Relaxed structures: V4NiGa

Films of V4NiGa were cut with (010) or (100) faces. Each has the bulk's composition, and bare surfaces. Indices refer to the conventional cell of the ordered crystal (Cmmm). The in-plane lattice was held at the bulk's, and all atoms relaxed.

The (100) surface of V4NiGa (Cmmm), 7.8 Å film, relaxed in r2SCAN:
24
Lattice="12.4877 0 0 0 3.1362 0 0 0 18.8592" pbc="T T F"
V 2.195 0 6.524
V 10.292 0 6.524
Ga 0 1.568 6.515
V 4.18 1.568 6.567
V 8.307 1.568 6.567
Ni 6.244 0 6.696
Ni 0 0 8.446
V 4.142 0 8.428
V 8.345 0 8.428
V 2.055 1.568 8.383
V 10.432 1.568 8.383
Ga 6.244 1.568 8.56
Ga 0 1.568 10.3
V 2.102 0 10.432
Ni 6.244 0 10.413
V 10.386 0 10.432
V 4.189 1.568 10.476
V 8.299 1.568 10.476
Ni 0 0 12.164
V 4.049 0 12.335
V 8.439 0 12.335
V 2.063 1.568 12.292
Ga 6.244 1.568 12.344
V 10.424 1.568 12.292

The (100) surface of V4NiGa (Cmmm), 7.8 Å film, relaxed in PBEsol:
24
Lattice="12.4325 0 0 0 3.1043 0 0 0 18.8592" pbc="T T F"
V 2.19 0 6.54
V 10.243 0 6.54
Ga 0 1.552 6.506
V 4.156 1.552 6.585
V 8.277 1.552 6.585
Ni 6.216 0 6.693
Ni 0 0 8.445
V 4.124 0 8.433
V 8.309 0 8.433
V 2.047 1.552 8.388
V 10.386 1.552 8.388
Ga 6.216 1.552 8.56
Ga 0 1.552 10.3
V 2.092 0 10.426
Ni 6.216 0 10.414
V 10.34 0 10.426
V 4.169 1.552 10.472
V 8.263 1.552 10.472
Ni 0 0 12.166
V 4.026 0 12.319
V 8.406 0 12.319
V 2.06 1.552 12.274
V 10.372 1.552 12.274
Ga 6.216 1.552 12.353
